Relaxed structures from a DFT study of these cases:
- the reaction Al* + 3 F* → Al vacancy + AlF3(g) at a top Al atom (originally bonded to 3 O and 3 F) on fluorinated α-Al2O3(0001), with 15.3 F per nm²
- the reaction Al* + 3 F* + NMe3(g) → Al vacancy + AlF3(NMe3)(g) at a top Al atom (originally bonded to 3 O and 3 F) on fluorinated α-Al2O3(0001), with 15.3 F per nm²

They can include metastable forms and reference structures, such as a clean host or a free molecule. Learned potentials proposed many of the starting structures, and made any amorphous part.

A molecule (AlC3F3H9N), relaxed in r2SCAN+rVV10:
17
AlC3F3H9N
Al 0.377 1.508 1.007
F 1.574 0.95 2.01
F -1.088 1.81 1.721
F 0.851 2.582 -0.164
N -0.025 -0.101 -0.067
C -0.471 -1.186 0.836
C 1.198 -0.517 -0.79
C -1.098 0.221 -1.036
H -0.697 -2.086 0.258
H 0.321 -1.397 1.553
H -1.36 -0.858 1.371
H 0.994 -1.408 -1.389
H 1.52 0.297 -1.437
H 1.982 -0.73 -0.065
H -1.334 -0.659 -1.64
H -0.761 1.031 -1.68
H -1.983 0.541 -0.489
